Crystal record: LaInCu2Te4 (P2/m)

LaInCu2Te4 was derived from YScCu2Te4 (P2/m; itself a constructed crystal) by replacing Sc by In, then replacing Y by La.

Method
We optimised the atoms and lattice with plane-wave r2SCAN in VASP, keeping the symmetry. We then ran the hybrid HSE06 (VASP) and PBEsol+SOC (GPAW) on the result. For comparison we relaxed it with PBEsol (VASP).

Computing times, on virtual CPUs of a shared AMD EPYC server
Method | k-points | One run
r2SCAN (VASP) | 4×6×4 | not given
PBEsol (VASP) | 4×6×4 | not given
PBEsol+SOC (GPAW) | 4×6×4 | 6.1 min on 2 CPUs
M08-HX (VASP) | 2×3×2 | not given
HSE06 (VASP) | 2×3×2 | not given
One run is the wall time to compute the 8-atom cell from scratch, at fixed geometry with those k-points, plus any analysis of its bands, orbitals and charges, which differs between methods.

Optical values are for the mean permittivity over polarisations, from direct transitions, broadened by 0.1 eV or more, and lack excitons, local fields and phonons. They have a k-mesh of their own (6×10×6), which can leave them a few per cent off. For HSE06 they come from the transitions of r2SCAN, all moved by the difference between the direct gaps, which can jump by a few tenths of an eV where that gap changes its k-point or its bands. The onset of absorption is not the band gap. In tests on known crystals, it was typically 23% too low in PBEsol and 8% too low in r2SCAN, but 9% too high with the hybrid HSE06.

Properties
Property | r2SCAN | HSE06 | PBEsol | PBEsol+SOC
Band gap (eV) | 0.10 | 0.48 | 0.00 | 0.00
Formation energy (eV/atom) | −0.676 | n/a | −0.506 | n/a
Volume per atom (Å³) | 29.77 | n/a | 28.39 | n/a
Onset of strong absorption (10 per μm), in eV | 1.42 | 1.61 | n/a | n/a
Reflectance at 589 nm (%) | 35.3 | 35.9 | 40.3 | n/a
Refractive index at 589 nm | 3.55 | 3.77 | 3.99 | n/a

The r2SCAN gap is so narrow that the bands may be crossed or inverted. M08-HX typically makes a semiconductor's gap 2.1 eV too wide. The hybrid M08-HX in the program VASP disagrees on the band gap, giving 2.65 eV.

Stability
At 0 K, the machine-learned potential PET-OMat-S finds no imaginary vibration in a supercell of 16 atoms.

Structure
Monoclinic, P2/m (No. 10), with a = 7.147 Å, b = 4.394 Å, c = 7.624 Å, β = 96.0°
In 1f (0, 1/2, 1/2)
Cu 2m (0.398, 0, 0.349)
La 1a (0, 0, 0)
Te 2m (0.244, 0, 0.662), 2n (0.268, 1/2, 0.198)

La has 6 Te at 3.19 to 3.26 Å; In has 6 Te at 2.99 to 3.14 Å.